Relaxed structures: amorphous SiO2/HfO2 with an oxide layer of 75% Sc and 25% Cs

Each slab has the added oxide between SiO2 below and HfO2 above. Learned potentials melted, quenched and relaxed it. DFT then relaxed only its middle, for up to 12 steps.

A slab (Cs2Hf24O106Sc6Si24), relaxed in r2SCAN:
162
Lattice="10.5 0 0 0 10.5 0 0 0 29" pbc="T T F"
O 4.412 6.795 5.173
O 7.144 5.593 5.274
O 6.762 8.245 5.313
O 9.366 8.758 5.321
O 7.743 0.365 5.507
O 1.712 7.989 5.503
O 1.966 5.513 5.709
Si 6.051 6.814 5.688
O 9.973 4.476 5.756
Si 2.872 6.86 5.894
Si 7.913 9.271 5.902
O 7.751 3.126 6.052
Si 8.308 4.665 6.078
Si 0.274 8.526 6.141
O 5.55 1.588 6.183
Si 7.18 1.645 6.382
Si 0.908 4.649 6.615
O 0.64 10.018 6.632
O 3.124 0.401 6.733
O 1.903 3.441 7.138
Si 4.538 0.977 7.301
O 5.881 6.712 7.3
O 10.245 7.582 7.341
O 8.402 5.485 7.475
O 3.268 7.054 7.471
Si 1.796 0.036 7.603
O 7.734 9.245 7.55
O 4.245 4.676 7.676
O 7.498 1.3 7.96
O 0.429 5.288 8.047
Si 3.195 3.532 8.15
Si 4.544 6.226 8.058
Si 9.655 6.299 8.126
O 5.365 10.351 8.151
O 4.045 2.17 8.259
O 1.057 1.199 8.498
Si 6.973 10.341 8.509
O 2.264 9.379 8.649
O 2.406 3.278 9.626
O 4.609 6.604 9.649
O 9.47 6.822 9.673
Si 1.497 1.907 9.886
O 7.287 9.881 9.99
Si 2.029 9.53 10.244
O 0.074 2.21 10.521
O 0.582 8.856 10.572
O 2.158 0.605 10.695
O 3.214 8.66 10.894
Si 4.323 7.51 10.986
Si 10.175 7.573 10.958
O 8.1 3.17 11.102
O 5.71 8.286 11.429
Si 6.402 9.764 11.36
O 5.553 0.584 11.547
Si 9.587 2.842 11.617
O 0.597 6.53 11.788
O 9.039 8.045 12.026
O 10.445 4.109 12.103
Sc 7.164 1.771 12.207
O 3.857 6.503 12.166
O 7.588 10.056 12.5
O 9.28 1.77 12.811
Si 0.372 5.394 12.914
Cs 6.891 5.602 13.055
Si 8.789 9.167 13.198
O 1.953 5.137 13.595
Si 3.07 6.565 13.617
O 6.472 2.56 13.727
O 2.105 7.812 13.789
O 10.108 9.871 13.781
O 1.452 2.451 13.91
O 9.887 5.603 14.139
Cs 4.052 0.58 14.27
Sc 10.378 1.441 14.537
O 8.008 8.558 14.471
Si 2.048 3.703 14.697
O 4.169 6.253 14.721
O 3.554 3.564 15.148
Sc 0.955 8.702 15.221
O 9.18 2.945 15.389
Sc 7.225 2.336 15.508
O 0.983 0.18 15.921
O 6.734 0.47 15.991
O 1.107 4.08 15.966
Sc 9.664 4.829 15.977
O 9.908 7.514 15.968
Si 8.361 8.002 15.959
Sc 4.53 4.958 16.148
O 7.19 6.897 16.146
O 6.234 3.876 16.272
O 2.236 8.01 16.535
O 8.156 8.87 17.387
O 2.829 5.308 17.712
O 2.611 2.012 17.804
O 7.87 2.078 17.82
O 8.088 5.225 17.835
O 0.171 5.42 17.839
Hf 6.684 0.251 17.905
Hf 1.27 0.4 17.925
O 0.084 2.064 17.908
O 5.377 1.916 18.025
O 5.418 5.551 17.98
Hf 1.457 7.104 18.034
O 5.572 8.895 17.958
Hf 6.745 7.161 18.119
O 0.437 8.972 18.101
Hf 1.502 3.686 18.167
Hf 6.713 3.7 18.302
O 2.949 10.417 19.071
O 8.189 0.094 19.362
Hf 3.985 1.852 19.387
Hf 9.239 1.941 19.415
Hf 9.339 5.411 19.447
O 2.958 7.317 19.363
Hf 9.421 8.948 19.39
Hf 4.029 5.448 19.467
O 8.199 7.251 19.494
Hf 4.257 8.939 19.492
O 2.909 3.688 19.666
O 0.184 0.294 19.845
O 8.168 3.676 19.808
O 0.222 3.75 19.844
O 5.38 0.188 19.917
O 5.398 3.763 19.889
O 0.199 7.124 19.867
O 5.456 7.163 19.923
O 9.529 1.951 21.535
O 9.528 5.449 21.535
O 9.528 8.95 21.535
O 4.276 1.952 21.559
O 4.275 5.451 21.558
O 4.274 8.951 21.559
O 1.557 1.944 21.744
O 6.802 1.953 21.743
O 1.556 5.446 21.742
O 6.802 5.451 21.743
O 1.557 8.946 21.744
O 6.8 8.952 21.745
Hf 0.443 0.195 22.023
Hf 5.687 0.202 22.04
Hf 0.443 3.695 22.02
Hf 5.687 3.701 22.041
Hf 0.442 7.196 22.02
Hf 5.687 7.2 22.04
Hf 3.023 1.945 23.142
Hf 8.28 1.95 23.123
Hf 3.022 5.445 23.14
Hf 8.28 5.449 23.122
Hf 3.023 8.945 23.142
Hf 8.278 8.95 23.123
O 4.318 0.199 23.515
O 9.57 0.2 23.491
O 4.318 3.699 23.516
O 9.573 3.697 23.491
O 4.318 7.197 23.515
O 9.572 7.2 23.489
O 1.874 0.195 23.563
O 7.131 0.203 23.558
O 1.875 3.695 23.558
O 7.133 3.702 23.559
O 1.875 7.195 23.558
O 7.133 7.2 23.557

A slab (Cs2Hf24O106Sc6Si24), relaxed in r2SCAN:
162
Lattice="10.5 0 0 0 10.5 0 0 0 29" pbc="T T F"
O 4.008 6.889 5.202
O 0.987 2.714 5.339
O 1.86 5.415 5.328
O 1.375 8.033 5.385
O 0.278 0.039 5.532
O 5.607 4.732 5.572
O 6.736 7.254 5.586
O 9.162 8.438 5.739
Si 2.464 6.873 5.798
O 5.872 1.86 5.923
Si 5.41 6.345 5.896
Si 0.933 4.253 5.961
Si 0.179 8.973 6.038
O 9.908 4.815 6.066
Si 1.073 1.298 6.191
O 6.916 9.828 6.185
O 2.594 0.757 6.412
Si 6.163 3.413 6.389
O 7.766 3.491 6.407
Si 7.649 8.38 6.377
Si 6.219 0.589 6.92
Si 8.824 4.387 7.207
O 2.664 7.051 7.418
O 1.383 4.031 7.49
O 5.21 6.527 7.494
O 4.829 0.07 7.615
O 0.377 8.959 7.637
O 0.527 1.597 7.721
Si 3.307 0.58 7.867
O 5.564 3.476 7.89
O 8.032 5.595 7.887
O 7.292 1.156 8.032
O 7.77 8.082 7.987
Si 3.836 6.4 8.345
O 9.531 3.603 8.447
O 3.392 2.081 8.49
Si 0.557 3.048 8.469
O 3.46 4.846 8.468
Si 4.21 3.451 8.753
O 2.446 10.055 8.829
Si 7.947 6.823 8.973
Si 1.132 9.135 9.063
Si 7.283 0.902 9.625
O 4.075 7.317 9.633
O 1.241 7.66 9.792
O 8.441 10.349 9.92
O 0.998 2.791 9.991
O 9.256 6.746 9.961
O 6.731 7.008 10.072
O 5.842 0.338 10.154
O 0.406 9.981 10.188
O 4.633 3.628 10.322
O 7.561 2.295 10.373
O 0.989 5.19 10.542
Si 0.287 6.654 10.638
Si 5.259 7.31 10.728
Si 9.588 10.23 11.06
Si 0.559 3.765 11.217
O 6.918 4.583 11.32
Si 7.898 3.326 11.536
O 9.429 3.851 11.483
Si 5.298 4.467 11.546
O 5.224 8.685 11.575
O 4.869 6.047 11.677
Si 5.631 10.287 11.673
O 9.886 1.092 11.847
O 9.252 9.025 12.055
O 0.034 6.763 12.228
O 7.135 10.358 12.297
O 4.714 0.697 12.607
Sc 8.688 7.218 12.641
O 1.037 3.269 12.67
O 4.955 3.743 12.911
O 7.765 2.74 13.063
Sc 9.798 2.261 13.348
Si 7.776 10.109 13.757
Cs 2.213 0.427 13.929
Sc 5.598 2.142 13.871
O 7.903 5.96 14.089
Cs 2.668 5.135 14.234
O 7.865 8.541 14.156
O 9.094 0.443 14.292
O 6.653 0.356 14.72
O 4.287 2.422 15.304
O 9.64 2.86 15.42
Sc 8.311 4.541 15.444
O 6.795 3.055 15.712
Sc 8 7.329 15.725
Sc 8.003 1.443 15.771
O 9.735 6.277 15.774
O 7.077 5.59 16.833
Hf 5.146 2.636 17.033
O 1.165 0.978 17.238
O 1.324 4.507 17.184
O 6.521 8.142 17.174
O 9.072 8.4 17.228
O 3.978 0.832 17.334
O 6.498 0.942 17.285
O 4.327 4.635 17.315
O 1.138 8.053 17.347
O 9.143 1.01 17.411
O 4.03 8.034 17.359
Hf 0.054 2.779 17.549
O 9.274 4.429 17.461
Hf 0.115 6.191 17.544
Hf 5.342 6.413 17.706
Hf 5.281 9.787 17.744
Hf 0.071 9.791 17.767
O 6.786 3.032 18.661
Hf 2.644 1.064 18.832
Hf 2.768 4.493 18.775
Hf 7.872 4.695 18.848
Hf 7.792 1.209 18.919
Hf 2.615 8 18.855
Hf 7.905 8.157 18.874
O 1.523 2.801 19.002
O 1.615 6.218 19.049
O 4.036 2.744 19.167
O 6.707 6.395 19.206
O 9.311 6.411 19.184
O 1.538 9.792 19.152
O 6.748 9.833 19.164
O 9.308 2.731 19.307
O 4.071 6.302 19.317
O 4.059 9.756 19.34
O 9.316 9.789 19.355
O 2.915 1.052 20.971
O 8.166 1.055 20.959
O 2.915 4.551 20.971
O 8.169 4.557 20.956
O 2.912 8.058 20.971
O 8.165 8.065 20.956
O 0.197 1.056 21.162
O 5.443 1.053 21.165
O 0.198 4.553 21.158
O 5.443 4.556 21.157
O 0.195 8.057 21.164
O 5.441 8.056 21.158
Hf 9.583 2.804 21.441
Hf 9.584 6.305 21.44
Hf 9.581 9.807 21.444
Hf 4.33 2.804 21.451
Hf 4.329 6.305 21.451
Hf 4.327 9.805 21.454
Hf 6.921 1.054 22.547
Hf 6.92 4.556 22.541
Hf 6.918 8.056 22.543
Hf 1.667 1.052 22.556
Hf 1.666 4.55 22.555
Hf 1.665 8.054 22.557
O 2.963 2.8 22.927
O 8.214 2.806 22.912
O 2.964 6.303 22.927
O 8.216 6.308 22.909
O 2.963 9.803 22.932
O 8.214 9.807 22.919
O 0.519 2.805 22.978
O 5.774 2.808 22.972
O 0.522 6.302 22.972
O 5.775 6.307 22.971
O 0.519 9.806 22.978
O 5.773 9.803 22.976

A slab (Cs2Hf24O106Sc6Si24), relaxed in r2SCAN:
162
Lattice="10.5 0 0 0 10.5 0 0 0 29" pbc="T T F"
O 7.545 0.778 5.192
O 10.329 0.141 5.308
O 1.851 8.677 5.42
O 4.796 1.503 5.535
O 2.401 5.958 5.637
O 2.276 0.732 5.686
O 6.737 3.185 5.704
Si 8.825 0.057 5.92
Si 6.364 1.635 5.949
O 4.416 7.71 5.921
O 8.548 8.969 5.915
Si 1.202 10.078 6.013
O 6.147 5.694 6.115
Si 2.773 7.508 6.073
O 2.776 3.269 6.196
Si 3.366 1.736 6.302
Si 2.027 4.667 6.605
O 0.393 4.509 6.652
Si 6.69 4.343 6.816
O 9.346 6.672 6.856
Si 5.548 6.995 6.877
Si 8.456 7.984 7.181
O 8.212 4.478 7.359
O 6.854 7.806 7.389
O 8.913 0.657 7.452
O 6.475 1.238 7.531
Si 9.656 5.201 7.467
O 0.888 9.844 7.603
O 2.497 7.604 7.672
O 3.584 1.217 7.818
O 5.593 3.934 7.958
O 2.55 5.073 8.093
O 4.798 6.534 8.237
Si 7.773 1.135 8.514
O 9.142 8.653 8.485
Si 3.217 6.475 8.583
Si 0.05 9.358 8.906
O 10.115 5.268 9.014
O 7.534 2.641 9.262
Si 6.028 3.341 9.423
Si 3.57 1.539 9.456
O 10.362 0.218 9.752
O 5.007 2.179 9.83
O 7.792 0.215 9.862
O 2.399 2.618 9.851
O 0.74 8.279 9.894
O 3.385 6.296 10.189
O 5.745 4.64 10.399
O 3.414 0.308 10.508
Si 10.05 5.076 10.615
Si 9.124 0.136 10.791
O 1.03 4.61 11.017
Si 4.422 5.359 11.063
O 9.608 6.549 11.133
Si 2.134 3.449 11.238
O 8.979 4.07 11.306
Si 10.397 7.956 11.257
O 9.275 9.169 11.475
O 9.428 1.488 11.668
O 3.52 4.17 11.691
O 3.865 8.721 11.974
Si 3.595 10.342 12.092
Si 8.675 2.851 12.347
O 4.928 6.29 12.29
O 1.681 2.53 12.465
O 0.827 7.85 12.504
O 7.144 2.589 12.63
O 2.078 10.348 12.842
O 4.779 0.552 12.942
Si 4.279 7.589 13.055
Sc 0.467 1.307 13.265
O 8.606 0.255 13.742
O 9.539 2.982 13.741
Cs 8.046 6.737 13.683
Sc 6.689 0.999 13.844
O 3.022 7.198 14.013
O 5.428 8.183 14.006
Hf 1.603 8.653 14.106
Cs 4.213 3.906 14.789
O 0.855 0.454 15.061
O 10.437 8.496 15.115
Sc 9.1 9.954 15.428
O 6.708 10.242 15.539
O 6.981 2.261 15.578
O 9.997 5.269 15.553
O 2.997 9.496 15.586
Hf 8.79 3.59 15.718
Hf 5.304 8.806 15.896
Si 2.076 0.236 16.101
O 7.327 4.86 16.146
O 6.835 7.631 16.257
O 9.258 1.38 16.41
O 3.043 1.503 16.381
Hf 7.002 1.03 17.18
Hf 10.41 5.81 17.387
O 4.509 7.707 17.426
Hf 6.77 6.163 17.526
O 9.44 3.938 17.57
O 1.729 4.78 17.632
O 8.477 9.795 17.618
O 5.264 10.174 17.633
O 1.468 10.481 17.629
O 4.926 5.14 17.759
O 1.25 7.346 18.002
O 5.497 2.193 18.114
Hf 3.792 1.05 18.186
Sc 3.127 6.338 18.185
O 8.778 6.833 18.155
Hf 9.943 0.787 18.254
O 8.165 1.724 18.742
Hf 5.01 3.837 19.239
O 6.579 7.43 19.244
O 0.229 2.233 19.304
O 3.246 2.546 19.286
Hf 1.547 3.732 19.33
Hf 8.306 8.601 19.263
Hf 5.028 8.719 19.262
Sc 1.689 8.835 19.265
Sc 8.743 3.54 19.383
O 6.897 4.558 19.577
O 10.212 9.745 19.644
O 3.321 7.666 19.655
O 3.4 10.2 19.652
O 10.399 4.913 19.765
O 3.298 4.961 19.803
O 6.807 9.9 19.791
O 1.583 3.637 21.417
O 5.085 3.637 21.415
O 8.587 3.639 21.413
O 1.577 8.888 21.41
O 5.086 8.887 21.41
O 8.596 8.889 21.41
O 1.584 0.915 21.604
O 5.085 0.912 21.605
O 8.587 0.915 21.601
O 1.582 6.163 21.606
O 5.083 6.162 21.607
O 8.584 6.165 21.602
Hf 3.331 5.048 21.9
Hf 6.834 5.048 21.896
Hf 10.332 5.046 21.897
Hf 3.332 10.301 21.893
Hf 6.837 10.3 21.891
Hf 10.335 10.296 21.895
Hf 1.584 2.381 22.999
Hf 5.085 2.384 22.996
Hf 8.587 2.382 22.995
Hf 1.581 7.635 22.994
Hf 5.084 7.634 22.993
Hf 8.586 7.634 22.992
O 3.334 1.235 23.42
O 6.836 1.235 23.419
O 10.334 1.231 23.422
O 3.334 3.677 23.372
O 6.836 3.676 23.367
O 10.33 3.674 23.371
O 3.333 6.488 23.422
O 6.834 6.486 23.42
O 10.331 6.483 23.422
O 3.33 8.927 23.361
O 6.837 8.927 23.361
O 10.335 8.926 23.372

A slab (Cs2Hf24O106Sc6Si24), relaxed in r2SCAN:
162
Lattice="10.5 0 0 0 10.5 0 0 0 29" pbc="T T F"
O 3.939 5.173 5.182
O 6.318 6.711 5.159
O 8.316 8.392 5.338
O 1.421 1.264 5.413
O 9.181 1.003 5.479
O 1.202 4.577 5.477
O 3.978 0.631 5.614
O 5.67 9.144 5.646
O 0.269 9.429 5.614
O 8.992 4.563 5.676
O 10.44 6.802 5.685
O 6.534 1.057 5.838
Si 5.37 5.598 5.851
Si 6.825 8.054 5.92
Si 0.126 0.5 5.996
O 6.305 4.277 6.007
Si 9.786 8.22 6.044
Si 2.709 4.539 6.07
Si 10.389 5.257 6.158
Si 5.329 0.082 6.288
Si 2.78 1.459 6.282
O 3.137 3.019 6.367
Si 7.97 1.132 6.561
Si 7.769 4.099 6.665
O 8.038 2.604 7.196
O 4.993 6.322 7.251
O 2.613 5.385 7.454
O 7.034 8.044 7.549
O 0.086 0.824 7.609
O 9.595 8.329 7.659
O 8.042 10.459 7.672
O 2.591 0.856 7.783
O 10.423 5.112 7.793
O 5.168 0.045 7.911
O 7.86 4.992 8.015
Si 8.206 8.943 8.238
Si 3.793 6.082 8.294
Si 1.27 0.757 8.71
Si 9.235 4.966 8.884
O 3.274 7.507 8.959
Si 5.031 0.545 9.443
O 1.427 2.171 9.48
O 4.351 5.23 9.544
O 4.159 1.916 9.669
O 9.427 3.644 9.816
O 8.197 8.889 9.825
O 1.168 10.121 9.85
O 9.006 6.173 9.949
O 4.27 9.771 10.1
O 6.438 0.729 10.195
Si 3.732 8.285 10.311
Si 2.752 2.323 10.395
O 6.601 5.332 10.829
Si 5.055 5.717 10.924
O 2.646 3.776 11.016
O 4.835 7.35 11.039
Si 8.057 5.888 11.245
Si 9.31 3.248 11.416
O 2.54 8.647 11.425
Si 8.552 8.685 11.398
Si 1.762 10.148 11.388
O 2.601 1.089 11.512
O 8.13 2.141 11.587
Si 7.075 0.923 11.702
O 10.061 8.283 11.716
O 7.764 7.324 11.969
O 0.128 2.744 12.139
O 8.775 4.7 12.1
O 7.87 10.004 12.092
O 4.41 5.104 12.261
Si 2.857 4.559 12.453
O 1.89 5.831 12.678
O 5.917 1.185 12.781
O 0.991 10.185 12.77
Sc 1.018 7.7 12.907
Sc 1.427 1.76 13.384
O 2.894 3.322 13.509
Cs 5.629 8.435 13.95
Sc 4.658 2.034 14.114
O 2.978 0.825 14.459
O 0.569 7.651 14.773
O 0.41 2.357 14.98
O 5.436 3.539 15.035
Cs 9.416 4.933 14.972
O 5.148 0.597 15.768
O 6.741 6.189 16.059
O 8.429 0.98 16.154
O 1.13 10.222 16.341
Hf 3.186 0.399 16.407
Hf 10.358 1.27 16.396
Sc 5.696 4.481 16.62
Sc 0.488 8.258 16.609
Hf 6.716 0.718 16.992
O 3.006 2.191 17.043
O 9.126 8.608 17.34
Hf 2.059 3.932 17.433
O 0.951 5.644 17.372
O 6.331 9.127 17.45
O 3.861 5.013 17.509
Hf 7.397 7.294 17.519
O 6.062 2.583 17.624
O 0.396 2.523 17.802
O 3.579 9.459 17.889
O 8.794 5.983 18.247
O 0.865 8.718 18.623
O 6.178 6.005 18.73
O 7.095 0.586 19.005
O 1.934 4.072 19.344
Hf 0.624 5.816 19.386
Hf 4.185 5.763 19.367
Hf 9.488 9.104 19.356
Hf 5.933 9.368 19.503
Hf 5.972 2.327 19.636
O 2.42 6.814 19.564
O 7.599 8.211 19.576
Hf 2.613 9.1 19.555
O 2.127 0.488 19.72
Sc 0.897 1.931 19.725
O 7.403 3.622 19.855
Hf 7.946 5.43 19.937
O 9.906 0.454 20.047
O 4.684 3.952 20.117
O 4.631 7.826 20.054
O 4.862 0.499 20.155
O 9.854 4.4 20.16
O 9.933 7.322 20.213
O 0.84 2.256 21.762
O 6.09 2.257 21.765
O 0.84 5.766 21.76
O 6.09 5.762 21.764
O 0.842 9.263 21.761
O 6.091 9.263 21.764
O 3.563 2.266 21.958
O 8.812 2.267 21.958
O 3.563 5.766 21.959
O 8.811 5.766 21.956
O 3.563 9.265 21.957
O 8.814 9.264 21.957
Hf 4.678 0.516 22.247
Hf 9.928 0.516 22.245
Hf 9.926 4.017 22.247
Hf 4.678 7.517 22.248
Hf 9.928 7.516 22.245
Hf 4.677 4.016 22.251
Hf 2.092 2.263 23.347
Hf 7.343 2.263 23.349
Hf 2.091 5.765 23.346
Hf 7.343 5.765 23.349
Hf 2.092 9.264 23.346
Hf 7.344 9.264 23.348
O 0.799 0.515 23.718
O 6.05 0.516 23.72
O 0.8 4.017 23.716
O 6.049 4.015 23.722
O 0.799 7.517 23.718
O 6.049 7.519 23.72
O 3.24 0.515 23.771
O 8.491 0.514 23.771
O 3.24 4.015 23.774
O 8.491 4.017 23.774
O 3.24 7.515 23.772
O 8.491 7.513 23.773

A slab (Cs2Hf24O106Sc6Si24), relaxed in r2SCAN:
162
Lattice="10.5 0 0 0 10.5 0 0 0 29" pbc="T T F"
O 1.486 5.811 5.081
O 2.027 2.975 5.337
O 1.448 0.438 5.375
O 0.643 8.482 5.438
O 9.312 0.175 5.756
O 3.98 1.221 5.752
O 10.128 4.132 5.834
Si 1.259 4.335 5.794
O 6.756 0.891 5.918
Si 1.515 7.2 5.99
O 5.111 9.277 5.999
Si 0.287 9.986 5.997
Si 2.407 1.551 6.071
O 3.102 7.544 6.204
Si 5.26 0.381 6.323
Si 8.188 0.898 6.73
Si 4.492 8.036 6.882
O 7.865 5.227 7.011
O 8.543 2.497 7.057
Si 9.067 4.085 7.089
O 5.612 6.841 7.078
O 1.867 4.511 7.298
O 0.76 6.857 7.396
O 0.387 9.993 7.62
O 2.063 1.444 7.701
O 5.217 0.581 7.924
Si 6.961 6.324 7.876
O 8.077 10.421 8.075
Si 0.943 5.465 8.217
O 10.018 4.666 8.34
O 7.754 7.709 8.309
O 4.125 8.691 8.339
Si 0.948 0.635 8.621
Si 4.861 9.972 9.032
Si 7.731 9.155 9.068
O 10.406 1.789 9.163
O 6.638 5.386 9.164
O 6.25 9.437 9.642
O 1.528 5.836 9.665
O 8.275 3.224 9.795
O 1.447 10.474 9.967
O 3.947 10.452 10.237
Si 7.209 4.345 10.265
Si 9.429 2.226 10.413
O 8.672 9.004 10.37
O 2.454 8.208 10.667
Cs 2.95 2.881 10.835
Si 2.593 9.811 10.913
O 8.731 0.91 11.01
O 5.912 3.656 11.044
Si 1.749 6.788 10.975
O 10.224 2.948 11.641
O 7.677 5.142 11.621
Si 8.809 9.951 11.707
O 0.358 6.994 11.779
O 2.764 5.906 11.852
Si 6.331 4.56 12.396
O 10.214 9.479 12.403
O 2.56 10.366 12.375
O 5.272 5.773 12.586
O 7.637 9.713 12.792
Si 0.122 8.013 13.036
Si 3.736 5.679 13.111
Si 10.176 2.622 13.293
O 9.062 1.504 13.588
O 1.165 2.032 13.626
O 6.573 3.805 13.75
O 3.442 4.232 13.692
O 1.612 8.265 13.687
Sc 1.794 0.024 14.221
O 9.706 7.557 14.238
O 9.752 3.854 14.271
O 3.631 6.812 14.251
Si 7.186 9.907 14.345
O 5.822 9.063 14.624
O 6.525 0.902 14.696
Sc 7.782 2.562 14.682
Sc 2.444 2.991 14.817
O 3.37 1.257 14.966
Si 2.534 7.77 14.966
Cs 6.216 6.311 15.374
O 3.231 9.174 15.383
O 8.228 9.541 15.519
Hf 4.79 0.002 15.599
O 0.605 9.861 15.651
O 1.752 6.949 16.096
Hf 9.806 8.44 16.118
O 1.259 3.385 16.276
Sc 9.792 4.591 16.329
O 8.073 3.442 16.395
O 8.922 6.513 16.544
O 5.55 0.234 17.381
O 0.619 8.357 17.927
O 0.557 1.375 18.037
O 3.113 1.411 18.014
O 3.237 4.829 18.042
O 0.7 5.048 17.979
O 8.635 8.601 18.02
O 3.202 8.418 18.114
Hf 1.814 3.047 18.203
Hf 7.698 6.624 18.247
Hf 2.017 6.684 18.211
O 8.173 1.293 18.264
O 8.75 4.811 18.293
Sc 1.785 10.187 18.279
Sc 7.437 3.255 18.369
O 6.191 5.295 18.517
O 6.175 8.053 18.533
Hf 7.165 10.037 18.476
O 5.626 2.877 19.168
Hf 4.537 4.687 19.518
Hf 4.432 1.314 19.552
Hf 9.769 1.376 19.597
Hf 4.498 8.506 19.606
Hf 10.095 4.924 19.728
Hf 9.991 8.457 19.663
O 0.55 3.15 19.799
O 0.731 6.72 19.876
O 0.526 10.149 19.857
O 5.758 10.244 19.898
O 3.599 6.602 19.966
O 8.578 6.72 20.041
O 3.205 10.128 20.05
O 3.253 3.08 20.072
O 8.528 3.111 20.132
O 8.504 10.056 20.123
O 9.689 1.381 21.741
O 9.691 4.878 21.745
O 9.693 8.375 21.746
O 4.442 1.372 21.753
O 4.446 4.874 21.751
O 4.446 8.366 21.756
O 1.915 1.367 21.937
O 7.161 1.382 21.945
O 1.916 4.866 21.939
O 7.164 4.883 21.95
O 1.92 8.365 21.944
O 7.164 8.378 21.948
Hf 3.032 3.118 22.23
Hf 8.277 3.131 22.23
Hf 3.034 6.615 22.234
Hf 8.279 6.63 22.234
Hf 3.032 10.118 22.235
Hf 8.277 10.13 22.228
Hf 0.442 1.369 23.325
Hf 5.693 1.377 23.339
Hf 0.443 4.867 23.328
Hf 5.693 4.877 23.341
Hf 0.444 8.367 23.33
Hf 5.695 8.374 23.343
O 4.399 3.126 23.708
O 9.649 3.126 23.701
O 4.396 6.618 23.716
O 9.647 6.625 23.707
O 4.396 10.124 23.714
O 9.646 10.13 23.699
O 1.591 3.115 23.752
O 6.842 3.128 23.761
O 1.588 6.614 23.753
O 6.841 6.63 23.767
O 1.587 10.117 23.753
O 6.839 10.128 23.758

A slab (Cs2Hf24O106Sc6Si24), relaxed in r2SCAN:
162
Lattice="10.5 0 0 0 10.5 0 0 0 29" pbc="T T F"
O 3.78 10.468 5.127
O 1.109 0.936 5.205
O 9.047 0.356 5.416
O 6.567 9.819 5.386
O 8.426 7.992 5.544
Si 2.573 0.771 5.886
Si 8.095 9.594 5.918
Si 10.237 1.318 6.04
O 6.473 6.124 6.042
O 10.096 2.97 6.051
Si 5.128 10.182 6.051
O 3.135 2.263 6.225
O 8.878 5.301 6.29
Si 7.968 6.648 6.399
O 5.051 3.951 6.57
O 5.435 1.147 6.733
O 4.681 8.892 6.936
Si 4.541 2.48 7.021
Si 9.962 4.317 7.013
Si 5.628 5.337 7.193
O 0.673 5.413 7.292
O 2.347 10.496 7.322
O 8.275 9.634 7.53
O 10.433 0.871 7.595
O 2.32 7.533 7.711
O 4.578 6.407 7.801
Si 3.906 7.888 7.95
O 7.896 7.128 7.969
Si 0.96 6.769 8.186
O 10.276 7.886 8.174
Si 1.273 0.52 8.426
O 6.603 4.826 8.392
O 9.624 3.639 8.46
Si 8.754 8.41 8.482
O 4.354 2.448 8.627
O 1.883 1.84 9.158
O 2.612 4.343 9.341
O 3.968 8.558 9.431
Si 3.104 2.806 9.558
O 0.887 10.069 9.654
O 1.167 6.433 9.782
Si 9.491 3.72 10.044
Si 6.832 4.526 9.998
O 8.436 8.662 9.995
O 8.385 4.87 10.348
Si 1.627 5.04 10.431
O 6.656 2.99 10.597
O 9.129 2.304 10.682
O 0.347 4.14 10.728
O 5.976 5.579 10.872
Si 3.673 8.405 11.02
O 7.569 0.383 11.07
O 3.583 2.78 11.102
Si 8.395 9.525 11.344
Si 0.986 9.985 11.278
Si 7.714 1.977 11.434
O 3.793 6.828 11.378
O 2.202 8.914 11.495
O 4.882 9.128 11.829
O 9.976 9.603 11.793
O 2.24 4.947 11.924
O 1.409 0.847 12.039
Si 4.993 5.997 12.071
Si 3.248 3.76 12.364
O 7.511 8.624 12.364
O 4.548 4.628 12.843
O 7.772 2.11 13.018
Si 5.974 8.656 12.954
O 5.63 7.004 13.2
Si 1.527 1.577 13.498
O 2.707 2.752 13.476
Cs 9.507 6.422 13.534
O 0.209 2.39 13.942
O 5.924 9.553 14.244
Sc 9.011 1.308 14.581
O 1.953 0.621 14.707
O 9.301 9.863 14.693
Cs 5.264 1.997 14.841
O 0.825 8.012 15.323
O 1.372 4.834 15.371
O 7.174 7.398 15.488
Sc 7.507 9.37 15.54
Hf 5.376 6.563 15.783
O 3.646 7.509 15.864
Sc 0.762 9.902 15.869
O 7.669 0.942 16.007
Sc 1.107 2.934 16.006
O 4.724 4.734 16.126
Hf 1.755 6.546 16.164
O 10.284 1.317 16.31
O 2.651 2.633 17.431
O 7.798 9.445 17.642
O 2.395 9.962 17.562
O 0.198 3.459 17.659
O 0.265 6.527 17.712
O 5.458 6.76 17.733
O 10.293 9.579 17.732
Hf 8.818 0.888 17.755
O 5.03 9.847 17.812
O 5.143 2.575 17.916
O 8.071 2.798 17.918
O 2.846 6.153 17.891
O 8.092 6.202 17.935
Hf 3.93 4.303 17.969
Sc 3.843 8.131 18.098
Hf 3.803 0.958 18.231
Sc 9.062 4.5 18.34
Hf 9.091 7.906 18.275
Hf 1.159 2.803 19.321
Hf 6.389 9.67 19.349
Hf 1.158 9.819 19.28
O 7.53 0.87 19.413
Hf 6.581 2.719 19.361
Hf 1.384 6.228 19.408
Hf 6.553 6.262 19.393
O 2.306 8.102 19.449
O 10.287 1.092 19.539
O 2.421 4.364 19.49
O 2.342 1.061 19.598
O 5.087 4.61 19.615
O 7.572 4.489 19.743
O 7.636 8.013 19.703
O 10.324 8.017 19.842
O 5.049 8.052 19.834
O 5.034 0.944 19.861
O 10.39 4.598 19.867
O 0.951 2.781 21.464
O 6.204 2.782 21.47
O 0.954 6.277 21.462
O 6.203 6.283 21.47
O 0.953 9.779 21.464
O 6.206 9.778 21.468
O 3.678 2.784 21.666
O 8.924 2.783 21.657
O 3.676 6.285 21.664
O 8.926 6.285 21.657
O 3.675 9.786 21.666
O 8.928 9.782 21.658
Hf 10.041 1.034 21.946
Hf 10.04 4.533 21.944
Hf 10.042 8.034 21.945
Hf 4.792 1.034 21.957
Hf 4.792 4.536 21.955
Hf 4.79 8.036 21.956
Hf 2.205 2.783 23.05
Hf 7.458 2.781 23.052
Hf 2.204 6.281 23.05
Hf 7.459 6.284 23.051
Hf 2.203 9.782 23.052
Hf 7.46 9.78 23.052
O 0.912 1.033 23.419
O 6.166 1.032 23.427
O 0.911 4.534 23.418
O 6.164 4.536 23.427
O 0.91 8.033 23.419
O 6.164 8.038 23.426
O 3.351 1.034 23.481
O 8.607 1.032 23.473
O 3.352 4.534 23.478
O 8.605 4.534 23.47
O 3.35 8.034 23.479
O 8.607 8.032 23.475
